Relaxed structures from a DFT study of interstitial N in GaN (P63mc)

They can include metastable forms, forms that only their symmetry keeps from distorting, and reference structures, such as a clean host or a free molecule. Many lattices were held, and may come from another functional. Learned potentials proposed many of the starting structures, and made any amorphous part.

A supercell with the defect (78 Ga and 79 N atoms, charge +3), relaxed in r2SCAN:
157
Lattice="11.1438 -2.7574 5.1846 -1.592 -8.2721 10.3692 6.3679 -5.5148 -10.3692" pbc="T T T"
N 7.963 -6.429 -8.385
Ga 6.351 -7.361 -7.796
N 6.345 -7.368 -5.844
N 9.581 -7.378 -5.843
N 12.737 -7.354 -5.804
N 4.742 -4.61 -5.845
Ga 7.962 -6.53 -5.289
Ga 6.369 -9.198 -5.186
Ga 4.77 -6.44 -5.187
Ga 11.146 -6.437 -5.18
N 7.962 -6.488 -3.296
Ga 7.956 -4.595 -3.346
N 6.319 -3.645 -3.296
N 6.365 -9.199 -3.231
N 9.553 -9.2 -3.227
N 12.74 -9.191 -3.232
N 15.91 -9.199 -3.241
N 4.783 -6.429 -3.227
N 11.137 -6.432 -3.226
N 3.174 -3.672 -3.233
Ga 4.768 -10.112 -2.597
Ga 7.959 -10.116 -2.596
Ga 11.156 -10.115 -2.602
Ga 14.326 -10.114 -2.587
Ga 6.358 -7.368 -2.618
Ga 9.561 -7.368 -2.618
Ga 12.735 -7.357 -2.594
Ga 15.898 -7.365 -2.614
Ga 4.755 -4.596 -2.619
N 7.402 -4.915 -1.159
N 11.176 -10.129 -0.651
N 9.574 -7.381 -0.653
N 6.364 -12.866 -0.628
N 4.749 -10.138 -0.644
N 7.96 -10.105 -0.635
N 14.329 -10.111 -0.637
N 3.186 -7.351 -0.642
N 6.338 -7.392 -0.648
N 12.721 -7.352 -0.639
N 4.724 -4.598 -0.648
N 11.182 -4.602 -0.644
N 3.18 -1.835 -0.631
N 8.196 -4.463 -0.489
Ga 4.768 -11.966 0.023
Ga 11.162 -11.957 -0.002
Ga 7.946 -11.943 0.011
Ga 14.325 -11.943 0.002
Ga 6.323 -9.272 -0.006
Ga 9.601 -9.267 -0.007
Ga 12.748 -9.191 0.002
Ga 4.754 -6.445 0.023
Ga 11.154 -6.441 0.022
Ga 14.308 -6.436 -0.005
Ga 3.085 -3.673 0
Ga 1.587 -0.908 0.024
Ga 7.962 -6.952 0.179
Ga 5.92 -3.416 0.181
N 9.561 -14.712 1.941
N 11.148 -11.948 1.945
N 3.18 -9.187 1.944
N 6.368 -9.183 1.941
N 9.559 -9.184 1.941
N 3.185 -3.686 1.946
N 4.777 -11.952 1.984
N 7.956 -11.947 1.974
N 14.329 -11.947 1.953
N 12.738 -9.193 1.951
N 7.957 -6.453 1.981
N 1.589 -6.433 1.952
N 4.772 -6.435 1.961
N 11.139 -6.429 1.962
N 6.352 -3.669 1.983
N 9.582 -3.661 2.006
Ga 6.369 -12.864 2.612
Ga 9.565 -12.867 2.576
Ga 12.737 -12.856 2.596
Ga 4.766 -10.097 2.577
Ga 7.964 -10.094 2.577
Ga 11.152 -10.116 2.595
Ga 14.326 -10.111 2.59
Ga 3.167 -7.357 2.596
Ga 6.327 -7.366 2.637
Ga 9.585 -7.367 2.637
Ga 12.733 -7.363 2.586
Ga 1.583 -4.601 2.6
Ga 4.744 -4.622 2.639
Ga 7.969 -4.592 2.581
Ga 11.18 -4.611 2.643
Ga 3.195 -1.847 2.579
Ga 6.377 -1.8 2.64
N 9.581 -12.882 4.525
N 12.738 -12.87 4.543
N 1.618 -10.117 4.54
N 4.779 -10.075 4.526
N 7.969 -10.078 4.524
N 11.141 -10.114 4.544
N 12.7 -7.367 4.534
N 3.18 -7.346 4.546
N 1.593 -4.594 4.548
N 7.956 -4.599 4.518
N 14.321 -15.627 4.574
N 6.37 -12.864 4.646
N 6.363 -7.354 4.563
N 9.545 -7.349 4.562
N 4.781 -4.605 4.564
N 11.15 -4.598 4.574
Ga 4.686 -11.899 5.08
Ga 8.049 -11.899 5.1
Ga 12.731 -14.699 5.198
Ga 11.161 -11.95 5.185
Ga 14.318 -11.949 5.181
Ga 3.189 -9.173 5.188
Ga 6.377 -9.188 5.19
Ga 9.564 -9.184 5.194
Ga 12.73 -9.201 5.187
Ga 1.594 -6.429 5.187
Ga 4.769 -6.442 5.202
Ga 7.952 -6.429 5.191
Ga 11.129 -6.438 5.202
Ga 3.188 -3.697 5.191
Ga 6.373 -3.681 5.193
Ga 9.543 -3.684 5.184
N 12.725 -14.702 7.141
N 7.994 -11.93 7.092
N 11.144 -11.949 7.139
N 3.182 -9.185 7.142
N 6.371 -9.198 7.143
N 9.551 -9.192 7.142
N 1.587 -6.434 7.138
N 4.778 -6.44 7.145
N 7.956 -6.433 7.137
N 11.145 -6.44 7.141
Ga 9.563 -12.872 7.761
Ga 12.739 -12.868 7.77
Ga 1.595 -10.108 7.779
Ga 4.774 -10.092 7.754
Ga 7.963 -10.101 7.763
Ga 11.144 -10.11 7.772
Ga 6.371 -7.352 7.78
Ga 0.004 -7.349 7.786
Ga 3.181 -7.34 7.773
Ga 9.548 -7.348 7.771
N 4.765 -10.076 9.718
N 7.973 -10.082 9.725
N 11.143 -10.11 9.731
N 6.376 -7.369 9.731
N 3.177 -7.318 9.727
N 9.551 -7.334 9.723
Ga 11.22 -11.94 10.374
Ga 6.373 -9.182 10.396
Ga 3.143 -9.117 10.364
Ga 9.592 -9.133 10.373
Ga 8.338 -11.734 10.536
N 11.145 -11.947 12.324
N 6.373 -9.194 12.336
N 9.551 -9.196 12.321
Ga 7.964 -10.074 13.014
